Relaxed structures from a DFT study of O on C's site next to a vacancy of C in SiC (P63mc)

They can include metastable forms and reference structures, such as a clean host or a free molecule. Learned potentials proposed many of the starting structures, and made any amorphous part.

A periodic cell (C198OSi200), relaxed in r2SCAN:
399
Lattice="15.3894 0 0 -7.6947 13.3276 0 0 0 20.1543" pbc="T T T"
Si 3.072 0.005 -0.001
Si 9.23 0.002 -0.001
Si 10.772 2.661 0
Si -3.039 5.312 0.015
Si 6.149 5.334 -0.001
Si 9.245 5.326 0.003
Si -4.595 7.984 0.008
Si -1.503 7.973 0.015
Si 7.705 7.992 0.001
Si -6.147 10.656 0.001
Si -3.068 10.655 0.003
Si 0.003 10.665 0
Si 6.161 10.659 -0.002
C 3.055 0.034 1.893
C 6.139 0.017 1.888
C 9.222 0.007 1.89
C 13.806 2.585 1.882
C 1.44 2.741 1.858
C 4.572 2.691 1.884
C 7.672 2.672 1.888
C 10.76 2.658 1.891
C -3.005 5.301 1.906
C 6.115 5.335 1.893
C 9.242 5.325 1.894
C 2.964 5.38 1.858
C -1.477 7.949 1.906
C -4.585 7.978 1.899
C 4.626 8.008 1.889
C 7.706 7.991 1.892
C 1.586 8.075 1.882
C -6.146 10.655 1.892
C -3.068 10.658 1.894
C 0 10.677 1.891
C 3.086 10.683 1.888
C 6.16 10.66 1.89
C 4.602 13.311 1.888
C 7.689 13.314 1.889
Si 0.867 4.83 2.029
Si 12.288 1.749 2.515
Si -0.013 1.777 2.491
Si 6.119 1.799 2.512
Si 9.215 1.784 2.517
Si 2.994 1.862 2.491
Si -1.437 4.328 2.546
Si 7.672 4.447 2.515
Si 10.801 4.433 2.521
Si 4.501 4.473 2.491
Si -3.028 7.08 2.526
Si 0.15 7.077 2.546
Si 3.072 7.119 2.491
Si 6.153 7.112 2.512
Si 9.249 7.103 2.519
Si -4.604 9.763 2.519
Si -1.516 9.754 2.521
Si 1.551 9.808 2.515
Si 4.616 9.78 2.514
Si 7.7 9.771 2.517
Si -6.161 12.44 2.512
Si 3.07 12.443 2.517
Si 6.15 12.436 2.514
Si -3.093 12.457 2.515
Si -0.015 12.452 2.517
C -0.001 1.812 4.413
C 3.038 1.83 4.407
C 6.132 1.791 4.412
C 9.22 1.783 4.415
C 12.302 1.774 4.418
C 7.673 4.447 4.413
C 10.775 4.441 4.419
C 4.551 4.451 4.407
C -3.065 7.101 4.426
C 3.047 7.091 4.413
C 6.147 7.112 4.413
C 9.234 7.108 4.416
C -4.616 9.773 4.416
C -1.537 9.773 4.419
C 1.537 9.784 4.418
C 4.608 9.773 4.415
C 7.692 9.775 4.415
C -6.164 12.445 4.413
C -0.013 12.448 4.415
C 3.069 12.444 4.417
C 6.151 12.448 4.415
C -3.093 12.456 4.413
C -1.525 4.423 4.464
C 0.024 7.106 4.464
O 1.525 4.45 4.735
Si -0.003 0.006 5.038
Si 3.059 0.016 5.031
Si 6.144 0.011 5.035
Si 9.224 0.006 5.037
Si 12.303 0.001 5.041
Si 4.598 2.677 5.036
Si 7.68 2.671 5.035
Si 10.764 2.665 5.04
Si 6.133 5.34 5.031
Si 9.227 5.332 5.035
Si -4.612 7.994 5.038
Si 4.61 7.996 5.038
Si 7.693 7.998 5.035
Si -6.158 10.663 5.035
Si -3.083 10.668 5.035
Si -0.004 10.67 5.04
Si 3.073 10.669 5.041
Si 6.153 10.664 5.036
Si 1.518 2.639 5.086
Si 13.831 2.656 5.06
Si 12.31 5.327 5.054
Si -0.047 5.358 5.094
Si 3.09 5.363 5.086
Si -1.537 8 5.054
Si 1.537 8.018 5.06
C 3.069 0.01 6.923
C 6.148 0.007 6.926
C 9.227 0.004 6.928
C 12.306 0.001 6.931
C 15.384 0.004 6.928
C 1.526 2.673 6.943
C 4.605 2.672 6.926
C 7.685 2.669 6.926
C 10.765 2.667 6.93
C 13.841 2.66 6.945
C 3.065 5.338 6.943
C 6.143 5.334 6.923
C 9.227 5.332 6.926
C 12.304 5.334 6.942
C -1.545 8.002 6.942
C 1.539 8.007 6.945
C 4.611 8 6.928
C 7.691 7.998 6.926
C 10.77 7.998 6.929
C -3.082 10.668 6.926
C -0.005 10.668 6.93
C 3.074 10.667 6.931
C 6.152 10.665 6.926
C 9.23 10.665 6.926
C -0.007 5.335 6.953
Si 1.531 0.883 7.568
Si 4.611 0.893 7.558
Si 7.688 0.892 7.558
Si 10.766 0.89 7.56
Si 13.842 0.884 7.568
Si -0.019 3.553 7.58
Si 3.075 3.556 7.573
Si 6.149 3.557 7.558
Si 9.226 3.556 7.558
Si 12.301 3.555 7.567
Si -1.556 6.229 7.577
Si 1.53 6.237 7.58
Si 4.618 6.229 7.568
Si 7.689 6.221 7.555
Si 10.764 6.223 7.563
Si -3.085 8.891 7.563
Si -0.006 8.895 7.567
Si 3.077 8.894 7.568
Si 6.154 8.888 7.557
Si 9.231 8.887 7.557
Si -4.621 11.555 7.555
Si -1.544 11.557 7.558
Si 1.534 11.556 7.56
Si 4.613 11.553 7.56
Si 7.691 11.551 7.557
C 1.534 0.891 9.457
C 4.612 0.892 9.452
C 7.69 0.891 9.453
C 10.769 0.89 9.455
C 13.847 0.887 9.459
C -0.006 3.556 9.464
C 3.073 3.557 9.458
C 6.151 3.557 9.452
C 9.228 3.556 9.453
C 12.306 3.555 9.46
C -1.544 6.223 9.464
C 1.535 6.224 9.464
C 4.613 6.223 9.457
C 7.69 6.221 9.451
C 10.767 6.222 9.457
C -3.083 8.889 9.457
C -0.004 8.89 9.46
C 3.077 8.889 9.459
C 6.154 8.887 9.452
C 9.231 8.887 9.453
C -4.62 11.554 9.451
C -1.543 11.554 9.453
C 1.536 11.554 9.455
C 4.615 11.552 9.454
C 7.692 11.552 9.452
Si 3.076 0.001 10.078
Si 6.152 0.003 10.078
Si 9.229 0.003 10.078
Si 12.307 0 10.079
Si 1.534 2.666 10.083
Si 4.615 2.667 10.079
Si 7.691 2.668 10.078
Si 10.766 2.667 10.08
Si 13.843 2.664 10.083
Si -0.006 5.334 10.086
Si 3.075 5.335 10.083
Si 6.154 5.333 10.078
Si 9.229 5.333 10.079
Si 12.304 5.333 10.083
Si -1.544 8.002 10.083
Si 1.536 8.004 10.083
Si 4.616 8.001 10.081
Si 7.693 7.998 10.077
Si 10.769 7.999 10.081
Si -6.158 10.663 10.077
Si -3.081 10.666 10.079
Si -0.004 10.667 10.08
Si 3.076 10.667 10.079
Si 6.154 10.663 10.077
Si 7.69 13.326 10.081
C 3.077 -0.001 11.964
C 6.153 0.002 11.965
C 9.231 0.002 11.966
C 12.309 -0.001 11.965
C 1.538 2.665 11.965
C 4.616 2.666 11.963
C 7.692 2.667 11.965
C 10.768 2.667 11.966
C 13.847 2.665 11.967
C -0.002 5.332 11.968
C 3.078 5.332 11.965
C 6.156 5.332 11.964
C 9.232 5.332 11.967
C 12.308 5.332 11.968
C -4.618 7.997 11.969
C -1.541 7.999 11.968
C 1.538 8 11.967
C 4.618 7.998 11.966
C 7.695 7.997 11.966
C -6.156 10.662 11.966
C -3.08 10.663 11.967
C -0.003 10.665 11.966
C 3.077 10.665 11.965
C 6.156 10.662 11.965
C 7.694 13.326 11.966
Si -0.002 1.775 12.595
Si 3.079 1.775 12.595
Si 6.155 1.778 12.598
Si 9.231 1.778 12.598
Si 12.306 1.776 12.595
Si -1.542 4.443 12.597
Si 1.539 4.443 12.595
Si 4.619 4.443 12.595
Si 7.695 4.443 12.599
Si 10.771 4.443 12.6
Si -3.079 7.109 12.601
Si -0.002 7.111 12.597
Si 3.079 7.111 12.595
Si 6.157 7.109 12.598
Si 9.234 7.109 12.6
Si -4.617 9.774 12.6
Si -1.54 9.775 12.6
Si 1.537 9.779 12.595
Si 4.616 9.776 12.597
Si 7.695 9.774 12.598
Si -6.156 12.438 12.598
Si -3.079 12.439 12.599
Si -0.002 12.441 12.598
Si 3.075 12.441 12.597
Si 6.154 12.439 12.597
C 0 1.774 14.485
C 3.082 1.773 14.485
C 6.156 1.777 14.491
C 9.232 1.778 14.492
C 12.306 1.774 14.484
C -1.539 4.44 14.486
C 1.542 4.441 14.482
C 4.622 4.441 14.485
C 7.698 4.443 14.493
C 10.775 4.442 14.495
C -3.075 7.107 14.495
C 0.002 7.109 14.486
C 3.081 7.11 14.485
C 6.159 7.108 14.491
C 9.237 7.108 14.495
C -4.615 9.771 14.495
C -1.538 9.772 14.495
C 1.539 9.78 14.484
C 4.618 9.775 14.49
C 7.697 9.773 14.493
C -6.154 12.436 14.491
C -3.077 12.436 14.493
C -0.001 12.44 14.492
C 3.076 12.44 14.49
C 6.155 12.438 14.49
Si 6.155 0 15.117
Si 9.232 0.001 15.116
Si 12.31 -0.001 15.113
Si 1.543 2.661 15.103
Si 4.618 2.665 15.113
Si 7.694 2.666 15.117
Si 10.772 2.664 15.116
Si 13.845 2.66 15.103
Si -3.073 5.329 15.119
Si 0.002 5.33 15.104
Si 3.084 5.329 15.103
Si 6.159 5.331 15.115
Si 9.237 5.331 15.121
Si -4.613 7.994 15.122
Si -1.535 7.994 15.119
Si 1.541 8.004 15.103
Si 4.619 7.998 15.113
Si 7.698 7.996 15.119
Si -6.153 10.66 15.119
Si -3.076 10.659 15.121
Si 0.001 10.664 15.116
Si 3.078 10.664 15.113
Si 6.157 10.661 15.116
Si -7.694 13.325 15.113
Si -4.615 13.325 15.115
C 6.155 0 17.005
C 9.233 0.001 17.004
C 1.546 2.657 16.98
C 4.616 2.666 17
C 7.694 2.666 17.005
C 10.772 2.663 17.004
C 13.841 2.654 16.979
C -3.067 5.327 17.009
C 0.011 5.325 16.983
C 3.089 5.33 16.98
C 6.162 5.331 17.002
C 9.241 5.33 17.01
C -4.608 7.991 17.013
C -1.53 7.99 17.009
C 1.544 8.011 16.979
C 4.622 7.998 16.999
C 7.701 7.994 17.008
C -6.151 10.658 17.008
C -3.073 10.656 17.01
C 0.002 10.664 17.004
C 3.08 10.665 17
C 6.159 10.66 17.003
C -4.614 13.323 17.002
C 4.615 13.324 17
C 7.696 13.323 16.999
Si 1.54 0.885 17.628
Si 4.615 0.89 17.634
Si 7.694 0.889 17.636
Si 10.773 0.886 17.635
Si 13.851 0.882 17.627
Si -0.003 3.532 17.591
Si 12.315 3.548 17.632
Si 3.073 3.557 17.625
Si 6.153 3.555 17.634
Si 9.234 3.552 17.638
Si -1.519 6.208 17.638
Si 1.556 6.233 17.591
Si 4.621 6.22 17.628
Si 7.7 6.217 17.639
Si 10.786 6.213 17.646
Si -3.066 8.877 17.646
Si 0.007 8.885 17.632
Si 3.083 8.888 17.627
Si 6.161 8.883 17.635
Si 9.243 8.88 17.641
Si -4.612 11.548 17.639
Si 4.619 11.549 17.633
Si 7.699 11.547 17.635
Si -1.537 11.551 17.638
Si 1.541 11.551 17.635
C -0.013 3.506 19.446
C 1.574 6.255 19.446
C 1.539 0.88 19.519
C 4.61 0.895 19.53
C 7.691 0.891 19.531
C 10.771 0.885 19.53
C 13.848 0.873 19.522
C 12.313 3.542 19.529
C 3.061 3.564 19.517
C 6.147 3.556 19.53
C 9.232 3.55 19.533
C -1.497 6.196 19.548
C 4.624 6.224 19.519
C 7.703 6.214 19.537
C 10.798 6.206 19.545
C -3.053 8.87 19.545
C 0.011 8.89 19.529
C 3.09 8.895 19.522
C 6.166 8.883 19.531
C 9.25 8.876 19.538
C -4.608 11.547 19.537
C 4.622 11.548 19.527
C 7.702 11.543 19.531
C -1.537 11.554 19.533
C 1.541 11.554 19.53
Si 13.85 2.648 20.141
Si 1.514 2.668 20.14
Si 4.594 2.679 20.146
Si 0.088 5.28 20.068
Si 3.064 5.351 20.14
Si 1.554 8.006 20.141
Si 4.623 7.997 20.149
Si -7.692 13.322 20.149
Si 6.148 0.007 20.152
Si 7.685 2.669 20.152
Si 3.083 10.667 20.152
Si 4.615 13.321 20.152
